Relaxed structures: Pm-3m PrCd(110) on Pn-3m SiC2N4(110)

3 cells of PrCd(110) on 1 of SiC2N4(110), with [1-11] along [001]; the film is strained by −0.4% and −0.4% in the plane and +0.5% along its normal. The learned potential PET-MAD placed the film on the substrate, for up to three pairs of terminations. DFT then relaxed up to 6 Å on each side of the interface, with the rest of the substrate held and the rest of the film rigid, and the same atoms of each slab alone.

The interface (16 C, 15 Cd, 32 N, 15 Pr and 8 Si atoms), relaxed in r2SCAN+rVV10:
86
Lattice="6.6394 0 0 0 9.3895 0 0 0 44.8" pbc="T T F"
N 1.834 4.974 6.681
C 1.459 5.056 7.798
N 1.134 5.14 9.023
N 4.663 1.501 9.905
C 5.068 2.673 10.02
N 5.458 6.465 10.043
N 5.552 3.739 10.091
Si 6.593 5.148 10.127
C 4.733 7.362 10.258
N 3.877 8.237 10.502
Si 3.689 0.442 10.656
N 2.428 1.003 11.557
N 0.524 5.235 11.717
C 1.696 0.453 12.381
C 1.457 4.982 12.443
N 0.966 0 13.189
N 2.354 4.695 13.189
Si 0 0 14.555
N 5.674 1.366 14.555
C 4.98 2.347 14.555
N 4.286 3.329 14.555
Si 3.32 4.695 14.555
N 4.286 6.061 14.555
C 4.98 7.042 14.555
N 5.674 8.024 14.555
N 0.966 0 15.921
N 2.354 4.695 15.921
C 1.66 0 16.902
C 1.66 4.695 16.902
N 2.354 0 17.884
N 0.966 4.695 17.884
Si 3.32 0 19.25
N 4.286 1.366 19.25
C 4.98 2.347 19.25
N 5.674 3.329 19.25
Si 0 4.695 19.25
N 5.674 6.061 19.25
C 4.98 7.042 19.25
N 4.286 8.024 19.25
N 2.324 0.049 20.614
N 0.983 4.718 20.6
C 1.194 0.018 21.029
N 0.061 0.021 21.464
C 1.473 4.603 21.696
N 5.253 7.337 22.55
N 1.955 4.523 22.795
Si 6.015 8.808 22.895
C 4.824 6.346 23.107
N 3.867 2.675 23.261
C 4.423 1.633 23.424
N 4.985 0.557 23.651
N 4.441 5.339 23.66
Si 3.178 4.141 23.954
C 1.665 8.141 24.241
N 0.513 8.651 24.152
N 2.758 7.721 24.416
Pr 5.929 0.151 26.203
Pr 3.622 6.349 26.244
Pr 1.343 3.364 26.435
Cd 2.63 0.282 26.843
Cd 4.651 3.14 26.752
Cd 0.245 6.409 26.881
Cd 4.793 7.978 29.026
Cd 0.292 1.676 29.118
Cd 2.43 4.814 29.119
Pr 5.724 4.802 29.329
Pr 1.471 7.952 29.33
Pr 3.637 1.7 29.366
Cd 2.498 0.131 31.981
Pr 5.817 0.131 31.981
Pr 1.391 3.26 31.981
Cd 4.711 3.26 31.981
Cd 0.285 6.39 31.981
Pr 3.604 6.39 31.981
Pr 3.604 1.685 34.681
Pr 5.817 4.815 34.681
Pr 1.39 7.945 34.681
Cd 0.29 1.697 34.975
Cd 2.503 4.827 34.975
Cd 4.716 7.957 34.975
Cd 2.512 0.121 37.378
Cd 4.725 3.251 37.378
Cd 0.299 6.381 37.378
Pr 5.832 0.121 37.657
Pr 1.406 3.251 37.657
Pr 3.619 6.381 37.657

The strained slab of Pm-3m PrCd(110) alone (15 Cd and 15 Pr atoms), relaxed in r2SCAN+rVV10:
30
Lattice="6.6394 0 0 0 9.3895 0 0 0 25.6" pbc="T T F"
Pr 5.458 0.265 7.371
Pr 1.031 3.394 7.371
Pr 3.244 6.524 7.371
Cd 2.139 0.265 7.473
Cd 4.352 3.395 7.473
Cd 6.565 6.525 7.473
Cd 6.559 1.833 10.011
Cd 2.133 4.963 10.011
Cd 4.346 8.093 10.011
Pr 3.24 1.833 10.113
Pr 5.453 4.963 10.113
Pr 1.027 8.093 10.113
Cd 2.131 0.271 12.799
Pr 5.45 0.271 12.799
Pr 1.024 3.401 12.799
Cd 4.344 3.401 12.799
Pr 3.237 6.531 12.799
Cd 6.557 6.531 12.799
Pr 3.236 1.826 15.499
Pr 5.45 4.956 15.499
Pr 1.023 8.085 15.499
Cd 6.562 1.838 15.794
Cd 2.136 4.967 15.794
Cd 4.349 8.097 15.794
Cd 2.145 0.262 18.197
Cd 4.358 3.392 18.197
Cd 6.572 6.522 18.197
Pr 5.465 0.262 18.476
Pr 1.039 3.392 18.476
Pr 3.252 6.521 18.476
